Relaxed crystal structures

Ba3SnS4 (Pm-3m), relaxed in r2SCAN+rVV10:
{"group": "Pm-3m", "cell": {"a": 6.264}, "sites": [["Ba", "3c", 0, 0.5, 0.5], ["Sn", "1a", 0, 0, 0], ["S", "1b", 0.5, 0.5, 0.5], ["S", "3d", 0.5, 0, 0]]}

Ba3SnS4 (R3m), relaxed in r2SCAN+rVV10:
{"group": "R3m", "cell": {"a": 9.074, "c": 10.553}, "sites": [["Ba", "9b", 0.1658, -0.1658, 0.3333], ["Sn", "3a", 0, 0, 0.0099], ["S", "3a", 0, 0, 0.5023], ["S", "9b", -0.1412, 0.1412, 0.1377]]}

BaSn3S4 (R3m), relaxed in r2SCAN+rVV10:
{"group": "R3m", "cell": {"a": 9.45, "c": 8.508}, "sites": [["Sn", "9b", 0.1316, -0.1316, 0.3883], ["Ba", "3a", 0, 0, -0.047], ["S", "3a", 0, 0, 0.5687], ["S", "9b", -0.1348, 0.1348, 0.2273]]}

ZnSn3S4 (R3m), relaxed in r2SCAN+rVV10:
{"group": "R3m", "cell": {"a": 9.389, "c": 8.054}, "sites": [["Zn", "3a", 0, 0, 0], ["Sn", "9b", 0.1588, 0.8412, 0.2854], ["S", "3a", 0, 0, 0.3408], ["S", "9b", 0.1389, 0.8611, 0.9668]]}

BaSn3S4 (Pm), relaxed in r2SCAN+rVV10:
{"group": "Pm", "cell": {"a": 8.498, "b": 4.168, "c": 6.126, "beta": 106.46}, "sites": [["Ba", "1a", 0.026, 0, 0.292], ["Sn", "1b", 0.2096, 0.5, 0.7756], ["Sn", "1a", 0.5278, 0, 0.2277], ["Sn", "1b", 0.7055, 0.5, 0.7193], ["S", "1a", 0.9131, 0, 0.7553], ["S", "1b", 0.2779, 0.5, 0.1949], ["S", "1a", 0.4095, 0, 0.7813], ["S", "1b", 0.7377, 0.5, 0.1502]]}

RbIn3S4 (I422), relaxed in r2SCAN+rVV10:
{"group": "I422", "cell": {"a": 7.812, "c": 6.744}, "sites": [["Rb", "2a", 0, 0, 0], ["In", "2b", 0, 0, 0.5], ["In", "4c", 0, 0.5, 0], ["S", "8j", 0.167, 0.667, 0.25]]}

NaIn3S4 (I422), relaxed in r2SCAN+rVV10:
{"group": "I422", "cell": {"a": 7.53, "c": 6.62}, "sites": [["Na", "2a", 0, 0, 0], ["In", "2b", 0, 0, 0.5], ["In", "4c", 0, 0.5, 0], ["S", "8j", 0.1753, 0.6753, 0.25]]}

KIn3S4 (Cm), relaxed in r2SCAN+rVV10:
{"group": "Cm", "cell": {"a": 14.08, "b": 3.896, "c": 10.906, "beta": 131.99}, "sites": [["K", "2a", 0.167, 0.5, 0.79], ["In", "2a", 0.0944, 0, 0.0685], ["In", "2a", 0.2272, 0, 0.401], ["In", "2a", 0.4241, 0.5, 0.3266], ["S", "2a", 0.3862, 0.5, 0.5208], ["S", "2a", 0.3203, 0, 0.1315], ["S", "2a", 0.6528, 0.5, 0.5476], ["S", "2a", 0.9901, 0.5, 0.8861]]}

KIn3S4 (R-3m), relaxed in r2SCAN+rVV10:
{"group": "R-3m", "cell": {"a": 3.86, "c": 43.611}, "sites": [["K", "3a", 0, 0, 0], ["In", "3b", 0, 0, 0.5], ["In", "6c", 0, 0, 0.25], ["S", "6c", 0, 0, 0.1166], ["S", "6c", 0, 0, 0.3838]]}

KIn3S4 (I422), relaxed in r2SCAN:
{"group": "I422", "cell": {"a": 7.793, "c": 6.73}, "sites": [["K", "2a", 0, 0, 0], ["In", "2b", 0, 0, 0.5], ["In", "4c", 0, 0.5, 0], ["S", "8j", 0.1678, 0.6678, 0.25]]}

KIn3S4 (R-3m), relaxed in r2SCAN:
{"group": "R-3m", "cell": {"a": 3.88, "c": 43.913}, "sites": [["K", "3a", 0, 0, 0], ["In", "3b", 0, 0, 0.5], ["In", "6c", 0, 0, 0.2501], ["S", "6c", 0, 0, 0.1162], ["S", "6c", 0, 0, 0.384]]}
